Relaxed surfaces of ZrOs2Si2 (Pbcm)

Miller indices refer to the conventional cell with roughly a = 7.7 Å, b = 7.3 Å, c = 5.4 Å. A slab's termination, or an adsorbate's site, needn't be the most stable one. Unless it was free, the lattice is the bulk crystal's, which may come from another functional.

A (100) slab (8 Os, 8 Si and 4 Zr atoms), relaxed in RPBE with the first 8 atoms held:
20
Lattice="5.4197 0 0 0 7.3298 0 0 0 21.4956" pbc="T T F"
Os 4.065 0.091 9.841
Os 1.355 3.574 9.841
Si 0 5.497 10.418
Si 2.71 5.497 10.418
Si 0 1.832 11.077
Si 2.71 1.832 11.077
Os 4.065 3.756 11.655
Os 1.355 7.239 11.655
Si 4.065 0.206 7.44
Si 1.355 3.458 7.44
Os 0 5.497 8.035
Os 2.71 5.497 8.035
Zr 1.355 0.649 8.557
Zr 4.065 3.015 8.557
Zr 1.355 4.314 12.939
Zr 4.065 6.68 12.939
Os 0 1.832 13.46
Os 2.71 1.832 13.46
Si 4.065 3.871 14.056
Si 1.355 7.123 14.056

A (100) slab with H added as an adsorbate (1 H, 8 Os, 8 Si and 4 Zr atoms), relaxed in RPBE with the first 10 atoms held:
21
Lattice="5.4197 0 0 0 7.3298 0 0 0 21.4956" pbc="T T F"
Si 4.065 0.206 6.19
Si 1.355 3.458 6.19
Os 0 5.497 6.785
Os 2.71 5.497 6.785
Zr 1.355 0.649 7.307
Zr 4.065 3.015 7.307
Os 4.065 0.091 8.591
Os 1.355 3.574 8.591
Si 0 5.497 9.168
Si 2.71 5.497 9.168
Si 2.711 1.839 9.697
Si 5.419 1.839 9.696
Os 4.065 3.778 10.33
Os 1.355 7.215 10.295
Zr 1.355 4.394 11.614
Zr 4.062 6.694 11.584
Os 0.073 1.876 12.129
Os 2.635 1.875 12.13
Si 4.065 3.867 12.733
Si 1.352 7.098 12.705
H 4.064 1.087 12.98

A (100) slab with H added as an adsorbate (1 H, 8 Os, 8 Si and 4 Zr atoms), relaxed in RPBE with the first 10 atoms held:
21
Lattice="5.4197 0 0 0 7.3298 0 0 0 21.4956" pbc="T T F"
Si 4.065 0.206 6.19
Si 1.355 3.458 6.19
Os 0 5.497 6.785
Os 2.71 5.497 6.785
Zr 1.355 0.649 7.307
Zr 4.065 3.015 7.307
Os 4.065 0.091 8.591
Os 1.355 3.574 8.591
Si 0 5.497 9.168
Si 2.71 5.497 9.168
Si 2.71 1.833 9.645
Si 0.001 1.83 9.659
Os 4.132 3.746 10.324
Os 1.295 7.248 10.323
Zr 1.399 4.311 11.631
Zr 4.024 6.689 11.634
Os 2.708 1.834 12.005
Os 0.004 1.835 12.355
Si 4.063 3.87 12.734
Si 1.357 7.129 12.734
H 5.406 1.82 13.998

A (100) slab (8 Os, 8 Si and 4 Zr atoms), relaxed in RPBE with the first 10 atoms held:
20
Lattice="5.4197 0 0 0 7.3298 0 0 0 21.4956" pbc="T T F"
Si 4.065 0.206 6.19
Si 1.355 3.458 6.19
Os 0 5.497 6.785
Os 2.71 5.497 6.785
Zr 1.355 0.649 7.307
Zr 4.065 3.015 7.307
Os 4.065 0.091 8.591
Os 1.355 3.574 8.591
Si 0 5.497 9.168
Si 2.71 5.497 9.168
Si 2.71 1.831 9.671
Si 5.419 1.832 9.673
Os 4.064 3.782 10.315
Os 1.354 7.21 10.315
Zr 1.353 4.319 11.647
Zr 4.063 6.679 11.646
Os 2.708 1.835 12.084
Os 5.417 1.833 12.086
Si 4.064 3.859 12.719
Si 1.354 7.138 12.72

A (011) slab (16 Os, 16 Si and 8 Zr atoms), relaxed in RPBE with the first 20 atoms held:
40
Lattice="7.7348 0 0 0 9.1159 0 0 0 22.3957" pbc="T T F"
Zr 1.857 5.944 9.679
Si 7.115 1.086 9.901
Os 4.775 0.879 10.054
Os 0.847 3.085 10.108
Si 3.538 3.085 10.108
Si 4.197 7.642 10.108
Os 6.888 7.642 10.108
Os 4.775 5.29 10.162
Si 7.115 5.083 10.316
Zr 1.857 0.225 10.538
Zr 5.877 2.997 11.858
Si 0.62 7.255 12.08
Os 2.96 7.048 12.233
Si 4.197 0.138 12.287
Os 6.888 0.138 12.287
Os 2.96 2.344 12.341
Os 0.847 4.696 12.287
Si 3.538 4.696 12.287
Si 0.62 2.136 12.495
Zr 5.877 6.394 12.717
Si 0.594 4.116 7.719
Zr 5.727 8.647 7.694
Si 3.521 1.562 7.827
Si 4.204 6.036 7.756
Os 2.918 3.901 8.049
Si 0.632 7.975 8.011
Os 1 1.347 8.072
Os 6.734 5.972 8.063
Os 3.006 8.376 8.163
Zr 5.78 3.283 8.352
Zr 1.955 9.055 14.043
Os 4.728 3.962 14.233
Os 6.735 1.875 14.324
Os 1.001 6.366 14.332
Os 4.817 8.437 14.346
Si 7.103 4.363 14.385
Si 4.214 1.66 14.569
Si 3.531 6.302 14.64
Zr 2.008 3.691 14.702
Si 7.141 8.222 14.677

A (011) slab with H added as an adsorbate (1 H, 16 Os, 16 Si and 8 Zr atoms), relaxed in RPBE with the first 20 atoms held:
41
Lattice="7.7348 0 0 0 9.1159 0 0 0 22.3957" pbc="T T F"
Zr 5.727 8.647 6.444
Si 0.594 4.116 6.469
Si 4.204 6.036 6.506
Si 3.521 1.562 6.577
Os 1 1.347 6.822
Os 2.918 3.901 6.799
Os 6.734 5.972 6.813
Si 0.632 7.975 6.761
Os 3.006 8.376 6.913
Zr 5.78 3.283 7.102
Zr 1.857 5.944 8.429
Si 7.115 1.086 8.651
Os 4.775 0.879 8.804
Os 0.847 3.085 8.858
Si 3.538 3.085 8.858
Os 4.775 5.29 8.912
Si 4.197 7.642 8.858
Os 6.888 7.642 8.858
Si 7.115 5.083 9.066
Zr 1.857 0.225 9.288
Zr 5.932 2.925 10.606
Si 0.633 7.176 10.801
Si 4.216 0.104 10.992
Os 6.991 0.073 11.016
Os 2.975 2.276 11.04
Si 3.558 4.644 11.006
Os 0.913 4.691 11.017
Os 2.971 6.987 10.953
Si 0.67 2.052 11.338
Zr 5.893 6.169 11.622
Zr 1.999 8.944 12.767
Os 4.772 3.882 12.956
Os 4.855 8.362 13.029
Os 6.704 1.776 13.075
Si 7.185 4.21 13.103
Os 1.029 6.262 13.216
Si 4.207 1.571 13.33
Si 3.54 6.246 13.371
Si 7.173 8.138 13.383
Zr 2.1 3.588 13.456
H 0.683 6.055 14.813

A (011) slab with H added as an adsorbate (1 H, 16 Os, 16 Si and 8 Zr atoms), relaxed in RPBE with the first 20 atoms held:
41
Lattice="7.7348 0 0 0 9.1159 0 0 0 22.3957" pbc="T T F"
Zr 5.727 8.647 6.444
Si 0.594 4.116 6.469
Si 4.204 6.036 6.506
Si 3.521 1.562 6.577
Os 1 1.347 6.822
Os 2.918 3.901 6.799
Os 6.734 5.972 6.813
Si 0.632 7.975 6.761
Os 3.006 8.376 6.913
Zr 5.78 3.283 7.102
Zr 1.857 5.944 8.429
Si 7.115 1.086 8.651
Os 4.775 0.879 8.804
Os 0.847 3.085 8.858
Si 3.538 3.085 8.858
Os 4.775 5.29 8.912
Si 4.197 7.642 8.858
Os 6.888 7.642 8.858
Si 7.115 5.083 9.066
Zr 1.857 0.225 9.288
Zr 5.917 2.956 10.595
Si 0.626 7.223 10.821
Os 2.967 6.989 10.95
Si 4.206 0.088 10.998
Os 6.951 0.146 11.013
Os 2.972 2.271 11.046
Os 0.896 4.639 11.016
Si 3.547 4.646 11.022
Si 0.65 2.068 11.298
Zr 5.884 6.183 11.592
Zr 1.97 9.018 12.81
Os 4.817 3.848 12.939
Os 4.85 8.344 13.036
Os 1.022 6.302 13.078
Si 7.197 4.3 13.197
Si 4.279 1.559 13.294
Os 6.914 1.821 13.255
Zr 2.085 3.57 13.443
Si 3.524 6.246 13.373
Si 7.166 8.147 13.375
H 0.675 1.674 14.133

A (011) slab (16 Os, 16 Si and 8 Zr atoms), relaxed in RPBE with the first 20 atoms held:
40
Lattice="7.7348 0 0 0 9.1159 0 0 0 22.3957" pbc="T T F"
Zr 5.727 8.647 6.444
Si 0.594 4.116 6.469
Si 4.204 6.036 6.506
Si 3.521 1.562 6.577
Os 1 1.347 6.822
Os 2.918 3.901 6.799
Os 6.734 5.972 6.813
Si 0.632 7.975 6.761
Os 3.006 8.376 6.913
Zr 5.78 3.283 7.102
Zr 1.857 5.944 8.429
Si 7.115 1.086 8.651
Os 4.775 0.879 8.804
Os 0.847 3.085 8.858
Si 3.538 3.085 8.858
Os 4.775 5.29 8.912
Si 4.197 7.642 8.858
Os 6.888 7.642 8.858
Si 7.115 5.083 9.066
Zr 1.857 0.225 9.288
Zr 5.937 2.906 10.634
Si 0.634 7.173 10.797
Os 2.976 6.987 10.932
Si 4.208 0.083 10.985
Os 6.986 0.092 11.012
Os 2.98 2.269 11.038
Os 0.885 4.585 11.029
Si 3.561 4.637 11.008
Si 0.682 2.031 11.399
Zr 5.894 6.158 11.63
Zr 2.013 8.922 12.806
Os 4.766 3.892 12.967
Os 4.854 8.362 13.027
Os 6.711 1.768 13.118
Os 1.026 6.271 13.063
Si 7.164 4.222 13.205
Si 4.218 1.576 13.28
Si 3.531 6.259 13.378
Si 7.178 8.152 13.391
Zr 2.079 3.638 13.466
